Relaxed structures: amorphous As7Ge7Te63S23

A learned potential made each cell by melting and quenching, and DFT then relaxed it at 0 K.

A cell of the glass, with its volume free (As6Ge7S23Te62), relaxed in r2SCAN+rVV10:
98
Lattice="14.8384 0 0 0 14.8384 0 0 0 14.8384" pbc="T T T"
Te 7.474 6.495 0.547
S 9.811 13.536 0.46
Ge 9.476 11.338 0.947
S 5.258 3.038 1.075
Te 3.778 8.876 1.127
S 5.212 14.338 1.184
Te 1.386 11.346 1.276
Te 0.674 7.064 1.379
S 11.431 10.447 1.433
As 3.698 4.66 1.481
S 9.736 6.69 1.64
Te 12.079 4.278 1.881
S 2.05 1.398 1.973
Ge 4.29 1.308 2.109
Te 14.25 13.035 2.287
As 9.332 2.268 2.362
S 13.176 2.326 2.731
S 5.615 9.225 2.679
Ge 9.399 13.732 2.67
Ge 6.274 7.101 2.785
S 8.414 11.73 2.914
Te 13.316 6.436 3.077
Te 3.367 12.363 3.189
S 8.079 0.594 3.279
S 7.934 3.802 3.256
S 4.573 5.705 3.303
Ge 9.205 5.659 3.541
Te 2.015 8.205 3.914
Ge 2.201 1.904 4.144
S 13.324 9.897 4.14
Te 11.49 13.896 4.258
S 4.399 1.366 4.363
S 7.742 7.096 4.488
As 14.181 11.887 4.641
Te 11.643 1.776 4.748
S 1.872 4.023 4.747
Te 1.891 10.959 5.077
S 0.501 1.053 5.29
Te 11.1 5.253 5.271
Te 5.121 13.15 5.577
As 14.747 3.265 5.686
Te 0.432 7.204 6.066
S 5.388 10.782 6.138
As 12.611 9.217 6.241
S 10.979 10.861 6.513
Te 5.49 6.039 6.552
Te 7.671 10.443 6.734
Te 7.686 2.962 6.909
Te 8.929 13.562 6.867
Te 2.122 13.555 7.198
Te 9.909 1.339 7.428
Te 3.51 2.276 7.605
S 14.009 10.368 7.642
S 12.87 13.911 7.623
Te 9.638 5.78 7.709
Ge 12.286 11.811 8.07
Te 3.462 5.137 8.205
Te 0.346 3.368 8.294
Te 2.068 7.822 8.307
Te 6.635 14.111 8.314
Te 12.444 3.757 8.567
Te 6.917 6.887 8.869
Te 3.59 11.851 8.945
Te 10.905 7.862 8.966
Te 0.016 13.937 9.12
Te 6.898 3.487 9.517
Te 7.87 10.497 9.586
Te 13.116 6.335 9.813
Te 4.79 1.47 9.907
S 11.429 11.493 10.094
Te 4.571 7.494 10.362
Te 1.013 10.043 10.44
Te 2.873 13.801 10.881
Te 5.426 10.217 10.972
Te 7.637 14.734 11.043
Te 9.876 2.848 11.23
Te 2.475 3.731 11.399
Te 11.432 13.634 11.414
Te 1.164 6.113 11.547
Te 13.723 8.663 11.567
Te 7.812 7.118 11.959
Te 14.093 2.03 12.14
Te 5.109 4.08 12.436
Te 9.43 9.243 12.515
Te 2.671 9.577 12.613
Te 6.307 13.11 12.825
Te 13.503 12.878 13.115
Te 11.509 1.554 13.163
Te 8.529 4.175 13.347
Te 2.384 12.472 13.45
Te 2.62 0.553 13.575
As 5.268 0.45 13.931
Te 14.248 5.741 13.851
Te 12.538 10.469 14.067
Te 4.481 6.241 14.279
Te 0.259 3.187 14.422
S 8.135 10.201 14.401
Te 8.394 1.722 14.695

A cell of the glass, with its volume free (As8Ge7S23Te64), relaxed in r2SCAN+rVV10:
102
Lattice="14.9813 0 0 0 14.9813 0 0 0 14.9813" pbc="T T T"
S 12.286 14.844 0.045
S 12.644 11.455 0.343
Te 5.605 8.342 0.366
Te 5.729 3.895 0.63
Te 3.296 5.145 0.57
Te 1.778 1.333 0.778
Te 14.476 7.898 1.11
Te 11.813 5.332 1.328
Te 6.652 10.487 1.805
Te 3.37 7.699 1.961
Te 9.723 13.639 2.012
Te 9.87 1.597 2.067
Te 0.121 3.068 2.065
Te 11.681 8.007 2.051
Te 1.916 14.088 2.398
Te 9.486 4.636 2.581
Te 3.352 10.55 3.348
Te 2.157 4.37 3.567
Te 12.291 13.46 3.596
Te 9.209 7.407 3.651
Te 12.263 10.481 3.833
Te 5.817 1.017 3.996
Te 0.391 7.762 4.006
Te 11.799 1.554 4.137
Te 0.593 10.51 4.086
Te 6.513 3.657 4.172
Te 8.228 13.393 4.287
Te 9.512 10.106 4.696
Te 3.06 0.917 4.827
Te 13.346 4.738 4.776
Te 6.159 6.915 4.927
Te 3.423 13.345 5.934
Te 14.88 0.858 6.021
Te 0.723 4.068 6.032
Te 12.963 7.174 5.989
Te 3.65 9.841 6.034
Te 14.049 13.157 5.995
Te 3.759 6.111 6.051
Te 9.901 4.04 6.179
Te 10.805 13.18 6.158
Te 6.403 9.474 6.34
Te 10.646 1.158 6.647
Te 6.904 3.887 7.065
S 4.382 4.033 7.222
Te 6.241 12.829 7.182
Te 6.549 0.83 7.381
Te 9.486 9.737 7.45
Te 10.691 6.214 7.587
Te 13.986 10.003 7.971
Ge 0.509 0.275 8.53
As 0.742 8.056 8.529
Te 8.934 12.613 8.478
Te 2.262 13.301 8.78
S 1.067 2.329 9.282
Te 8.483 0.44 9.365
S 13.575 14.395 9.37
S 2.576 5.346 9.499
S 14.421 6.623 9.649
S 3.949 8.836 9.622
S 12.587 2.895 9.861
Te 8.078 7.464 9.962
Te 12.154 9.858 10.032
As 4.775 5.126 10.142
Te 4.808 2.45 10.265
As 4.472 10.886 10.422
As 1.826 9.259 10.494
S 6.67 10.641 10.61
Te 5.253 14.011 10.716
Ge 13.037 0.953 10.871
S 9.051 3.527 10.884
Ge 1.09 5.966 11.014
S 1.437 13.085 11.241
Ge 11.229 3.697 11.426
Ge 1.016 2.47 11.528
Ge 9.079 5.699 11.545
S 11.324 5.914 11.473
S 11.103 0.097 11.647
As 6.652 8.699 11.87
Te 14.072 10.394 11.994
S 1.836 7.732 12.164
S 0.183 4.425 12.324
S 4.812 5.714 12.368
S 14.593 1.025 12.485
Te 7.144 0.07 12.608
Te 3.382 2.236 12.613
Te 3.272 13.718 12.676
As 6.477 4.311 13.036
S 10.417 12.389 13.202
Te 13.472 8.004 13.285
Te 10.677 8.605 13.321
Te 4.089 10.861 13.339
S 11.87 3.127 13.483
S 7.991 9.366 13.505
S 8.134 5.785 13.578
As 12.594 12.974 13.618
Ge 10.979 1.086 13.691
S 8.918 1.351 14.399
Te 7.061 12.116 14.535
Te 1.538 10.403 14.605
As 10.501 10.831 14.836
Te 0.77 13.029 14.889
Te 5.717 14.563 14.969

A cell of the glass, with its volume free (As6Ge7S23Te62), relaxed in r2SCAN+rVV10:
98
Lattice="14.7918 0 0 0 14.7918 0 0 0 14.7918" pbc="T T T"
Te 3.501 5.26 0.143
Te 8.301 5.897 0.231
Te 3.654 9.707 0.592
Te 5.183 2.797 0.721
Te 5.942 7.708 0.724
Te 14.643 10.734 0.655
Te 11.657 7.933 0.801
Te 4.944 12.301 0.838
Te 6.662 0.232 1.119
Te 12.808 1.089 1.14
Te 12.198 11.931 1.525
Te 12.735 3.797 1.623
Te 14.042 8.362 2.05
S 9.133 2.747 2.123
Te 0.62 4.594 2.082
Te 8.859 11.57 2.103
Te 9.485 8.897 2.341
Ge 8.409 4.83 2.538
Te 1.254 11.793 2.999
Te 2.703 0.032 3.226
S 6.471 8.54 3.268
Te 2.656 9.428 3.301
S 6.4 4.742 3.551
S 10.066 5.743 3.764
Te 6.393 0.441 3.856
Ge 8.681 1.632 4.005
S 10.147 14.728 4.072
Te 12.369 11.501 4.237
Te 3.074 2.632 4.292
Ge 6.161 6.757 4.507
S 13.402 6.171 4.694
S 13.71 14.577 4.668
Te 0.585 4.521 4.834
S 12.266 2.969 4.885
S 3.969 6.671 5.062
Te 11.114 9.058 5.069
Ge 11.821 0.8 5.241
Ge 10.48 4.237 5.382
Te 7.491 10.672 5.583
Te 2.26 13.285 5.576
S 8.766 2.898 5.868
S 4.471 12.242 5.865
Te 1.187 8.691 6.096
S 7.583 6.707 6.252
As 3.828 8.38 6.635
Te 4.077 1.614 6.738
Ge 12.798 6.45 6.816
Te 9.56 11.939 6.825
As 13.937 14.106 7.006
S 13.396 11.951 7.14
Te 5.539 3.874 7.207
S 12.508 8.643 7.158
S 10.829 5.395 7.258
S 11.885 0.261 7.416
S 0.661 2.55 7.377
Te 7.022 8.713 7.487
Te 8.272 14.273 7.54
As 3.163 5.034 7.678
Te 1.1 10.949 7.874
Te 4.94 12.601 8.206
S 14.294 5.686 8.295
As 13.627 3.462 8.432
S 3.824 7.034 8.49
Te 3.545 10.43 9.348
As 1.729 2.3 9.383
Te 7.806 3.032 9.565
Te 10.229 8.589 9.743
S 2.799 4.292 9.758
Te 1.207 13.456 10.022
Te 14.124 9.444 10.125
Te 11.765 12.056 10.15
Te 8.863 14.095 10.278
S 14.542 2.881 10.435
Te 13.441 14.294 10.426
Te 10.383 2.38 10.548
Te 7.725 11.273 10.753
Te 1.496 7.854 10.858
Te 6.19 8.794 10.941
As 6.34 14.758 10.859
Te 11.322 4.973 10.961
S 5.699 12.605 11.361
Te 6.489 4.547 11.536
Te 8.507 7.406 11.608
Te 12.145 8.252 11.778
Te 3.182 1.375 12.108
Te 1.813 12.195 12.449
S 6.981 0.88 12.831
Ge 5.426 2.537 12.915
Te 11.385 11.714 12.899
Te 4.675 6.941 12.966
Te 11.438 1.5 13.403
Te 12.674 4.507 13.406
Te 0.934 4.909 13.49
Te 0.646 7.657 13.516
Te 9.866 13.934 13.637
Te 0.367 13.982 13.971
Te 7.321 11.464 14.565
Te 2.365 1.01 14.762

A cell of the glass, with its volume free (As8Ge7S23Te64), relaxed in r2SCAN+rVV10:
102
Lattice="15.0272 0 0 0 15.0272 0 0 0 15.0272" pbc="T T T"
S 5.663 5.677 0.03
S 4.618 13.661 0.211
Te 14.548 9.587 0.507
Te 10.837 11.564 0.51
As 5.76 11.716 0.629
Te 10.035 0.672 0.77
As 5.768 7.699 1.122
S 0.435 5.725 1.345
Te 8.981 6.695 1.269
Te 3.186 8.259 1.401
Te 10.505 4.261 1.622
Te 1.314 14.732 1.713
S 7.487 12.66 1.81
Te 12.129 8.897 1.881
Te 6.858 1.971 2.096
Te 2.675 12.472 2.814
Te 4.705 3.455 2.92
Te 10.931 14.057 2.884
Te 0.467 3.969 3.062
S 5.842 6.811 3.233
Te 9.025 9.329 3.428
Te 14.368 0.155 3.566
Te 13.66 11.324 3.635
Te 0.954 9.742 3.717
S 5.371 10.399 3.886
Ge 6.934 12.031 3.869
Te 12.794 4.628 4.015
Ge 6.673 8.593 4.287
Te 10.754 1.336 4.53
S 0.319 7.55 4.591
S 5.932 13.816 4.775
S 8.723 11.294 4.957
Te 9.995 5.708 5.101
Te 4.274 2.254 5.326
Te 0.794 1.625 5.447
Te 2.215 13.086 5.448
Te 11.184 8.156 5.728
S 3.419 8.381 5.688
Te 12.515 11.719 6.137
Te 6.868 1.628 6.203
S 2.128 5.229 6.176
As 4.692 12.656 6.309
S 6.954 8.053 6.432
As 1.517 7.423 6.525
Te 9.6 14.868 6.593
Te 13.497 4.442 6.727
Te 13.546 1.15 7.221
Te 10.436 3.809 7.256
Ge 4.893 8.046 7.324
Te 14.258 13.376 7.548
Te 12.979 7.159 7.646
Te 7.624 3.775 7.79
Ge 2.993 5.021 8.212
Te 4.701 14.45 8.273
S 4.889 6.15 8.543
Te 0.957 10.785 8.548
S 3.608 2.921 8.652
Te 7.773 12.721 8.688
Te 10.903 1.198 8.764
Te 4.734 10.026 8.976
Te 10.483 12.406 9.199
As 1.545 2.201 9.331
Te 2.111 14.557 9.356
Te 13.516 9.978 9.502
S 1.35 5.672 9.606
Te 10.695 6.931 9.775
Te 7.343 10.174 10.325
Te 7.944 0.204 10.644
Te 12.794 2.988 10.66
Ge 2.51 11.641 10.764
Te 8.006 3.111 10.854
S 14.654 14.935 11
Te 12.832 5.839 11.115
Ge 2.04 4.767 11.539
S 1.809 2.555 11.56
Te 9.947 11.024 11.637
Te 5.387 0.498 11.698
Te 14.405 8.567 11.688
Te 3.394 9.261 11.762
Te 8.947 6.12 12.011
S 4.14 5.312 12.066
Te 12.282 14.224 12.232
Te 6.987 8.051 12.333
S 0.866 11.808 12.396
Ge 0.628 13.991 12.715
S 0.6 5.656 13.018
As 4.164 13.423 13.056
Te 11.787 2.193 13.161
S 2.545 15.006 13.315
Te 12.79 10.205 13.395
Te 8.602 2.566 13.626
S 6.748 11.67 13.665
Te 9.832 13.565 13.742
As 3.527 5.759 14.241
Te 8.593 9.887 14.259
Te 2.582 10.109 14.44
Te 5.968 2.078 14.48
Te 10.879 7.854 14.512
Te 12.236 4.676 14.583
Te 13.921 14.17 14.64
S 2.81 3.668 14.835
As 0.558 4.112 14.813

A cell of the glass, with its volume free (As6Ge7S23Te62), relaxed in r2SCAN+rVV10:
98
Lattice="14.8061 0 0 0 14.8061 0 0 0 14.8061" pbc="T T T"
As 10.429 7.209 0.176
Ge 3.263 14.065 0.236
Te 11.034 9.838 0.277
Te 3.289 10.063 0.364
Te 13.223 12.875 0.42
Te 7.717 5.277 0.734
Te 1.185 6.687 0.67
S 8.29 7.652 0.725
Ge 6.215 0.546 0.86
S 4.081 1.237 0.938
S 0.264 1.773 0.964
S 7.619 2.187 1.476
Te 8.988 11.222 1.609
Ge 0.014 14.42 1.627
As 12.825 5.015 1.707
S 2.01 13.359 1.972
Te 5.272 9.097 2.123
S 10.42 0.018 2.153
S 4.004 5.362 2.25
S 10.944 6.205 2.2
S 6.792 13.889 2.484
Te 14.525 10.873 2.6
Ge 8.399 0.592 2.861
Te 14.687 6.322 3.046
Ge 14.424 2.21 3.073
As 3.479 7.427 3.113
S 12.444 3.289 3.162
Te 12.266 9.377 3.188
Te 10.426 12.727 3.401
S 14.105 0.11 3.749
As 5.797 5.438 3.667
S 8.859 4.454 4.178
S 1.332 3.095 4.27
S 5.486 3.33 4.434
Te 1.26 9.445 4.627
Te 8.159 8.447 4.682
Te 3.939 0.229 5.11
S 8.339 0.947 5.081
S 4.513 6.814 5.068
Te 2.575 12.451 5.175
Ge 7.539 3.03 5.307
As 1.481 1.552 5.945
Te 10.416 5.131 5.877
Te 12.436 8.657 5.959
Te 5.659 10.012 6.081
Te 1.583 5.951 6.216
Te 9.749 10.692 6.292
Te 7.355 12.202 6.495
Te 11.627 1.611 6.589
Te 12.796 13.628 6.647
Te 13.711 5.343 6.66
Te 14.509 10.324 6.73
S 5.227 0.078 7.122
Te 8.604 7.201 7.147
S 7.537 3.312 7.499
Te 3.584 11.494 7.506
Te 13.995 2.656 7.636
Te 2.749 3.047 7.711
Te 6.429 5.533 7.682
Te 2.356 7.729 8.147
Te 8.448 0.299 8.361
Te 11.154 12.213 8.351
Te 0.234 14.041 8.464
Te 6.259 8.564 8.603
Ge 4.114 1.124 8.833
Te 10.937 8.657 9.316
Te 10.795 0.942 9.842
S 3.433 6.437 9.864
Te 7.803 11.414 9.95
S 2.998 14.286 10.03
S 5.416 2.025 10.284
Te 10.215 6.121 10.292
Te 12.77 4.976 10.391
Te 6.959 14.071 10.359
Te 1.487 10.039 10.784
Te 14.072 13.451 10.976
Te 4.163 10.657 11.099
Te 12.831 9.349 11.182
Te 0.919 2.302 11.298
Te 9.151 3.22 11.33
Te 7.32 7.563 11.296
Te 6.38 4.932 11.358
Te 1.694 6.606 11.621
As 3.016 0.76 11.932
Te 11.319 11.794 11.925
Te 12.949 0.935 12.256
Te 10.224 14.553 12.343
Te 8.787 10.751 12.458
Te 2.064 4.237 12.942
Te 5.003 8.856 12.992
Te 12.853 4.961 13.12
Te 0.455 10.66 13.324
S 1.81 14.17 13.327
Te 10.734 3.037 13.548
S 6.565 14.474 13.702
Te 14.152 7.981 13.832
Te 5.469 5.001 14.021
Te 5.181 12.411 14.429

A cell of the glass, with its volume free (As8Ge7S23Te64), relaxed in r2SCAN+rVV10:
102
Lattice="15.0017 0 0 0 15.0017 0 0 0 15.0017" pbc="T T T"
Te 10.762 0.642 0.083
Te 3.038 6.376 0.741
S 7.119 10.089 0.693
Te 6.738 6.33 1.016
Te 3.706 10.581 1.03
S 6.317 0.077 1.121
S 8.155 3.093 1.129
Te 9.002 13.35 1.105
S 1.321 3.109 1.185
S 12.95 3.03 1.301
S 4.577 3.387 1.315
S 10.402 5.563 1.411
Te 10.747 11.297 1.498
Te 2.845 14.906 1.487
Te 0.221 9.298 1.653
S 12.854 8.809 1.879
Ge 6.328 2.153 1.955
Te 14.858 14.791 2.316
As 7.202 8.569 2.356
As 8.474 4.92 2.462
As 2.961 2.413 2.576
As 14.662 2.529 2.702
Ge 11.803 4.375 2.714
S 12.497 14.091 3.01
Te 0.48 11.742 3.256
Ge 6.187 14.503 3.328
Te 4.741 8.419 3.39
Te 3.793 13.426 3.631
S 13.46 5.585 3.658
Ge 12.537 7.62 3.756
As 12.928 12.079 3.884
S 6.145 1.652 4.114
S 10.551 3.237 4.124
S 10.322 7.639 4.2
Te 2.26 5.021 4.291
Te 8.115 13.191 4.339
Te 1.466 7.564 5.021
Te 12.362 1.709 5.146
Te 4.892 4.971 5.188
Te 5.212 10.476 5.209
S 13.198 8.735 5.59
S 10.134 10.89 5.815
Ge 10.989 8.821 5.977
S 1.509 1.987 6.098
S 13.441 12.528 6.097
Te 0.009 0.076 6.191
Te 8.16 5.267 6.415
As 3.582 1.077 6.474
Te 6.752 14.035 6.846
Te 6.899 9.11 6.901
Te 8.444 2.524 7.011
Te 2.476 9.944 7.236
Ge 11.578 11.907 7.176
Te 4.599 3.369 7.432
Te 11.787 2.601 7.729
Te 1.288 6.491 7.668
Te 2.488 12.615 7.744
Te 13.688 5.636 7.811
S 10.182 7.871 7.815
As 4.955 7.587 7.851
S 10.502 13.644 8.057
S 12.695 10.497 8.519
As 8.458 12.659 8.501
S 3.272 0.421 8.601
Te 6.684 5.737 8.773
Te 14.237 2.783 9.019
Te 14.528 14.946 9.005
Te 0.776 9.112 9.347
Ge 11.244 9.053 9.43
Te 5.657 14.748 9.621
Te 8.29 2.806 9.724
Te 4.93 11.9 9.969
Te 2.512 4.266 10.054
Te 10.327 5.017 10.079
Te 4.605 8.619 10.243
S 8.091 13.93 10.269
Te 12.678 7.079 10.511
Te 7.668 9.096 10.611
Te 0.869 11.709 10.585
S 9.949 10.206 10.776
Te 10.947 0.873 11.033
Te 12.49 13.411 11.364
Te 4.645 5.475 11.462
Te 2.465 0.097 11.848
Te 0.574 4.628 11.999
Te 5.813 3.013 12.33
Te 0.966 7.426 12.4
Te 5.881 11.715 12.564
Te 9.526 5.191 12.664
Te 7.61 7.39 12.813
Te 0.037 1.137 12.878
Te 11.926 2.447 13.013
Te 12.821 10.364 13.181
Te 0.623 10.594 13.169
Te 11.972 7.753 13.252
Te 9.413 14.12 13.283
Te 3.781 1.774 13.633
Te 3.44 12.332 13.842
Te 13.686 13.918 13.788
Te 4.113 8.402 14.299
Te 9.32 9.52 14.806
Te 0.326 6.639 14.971
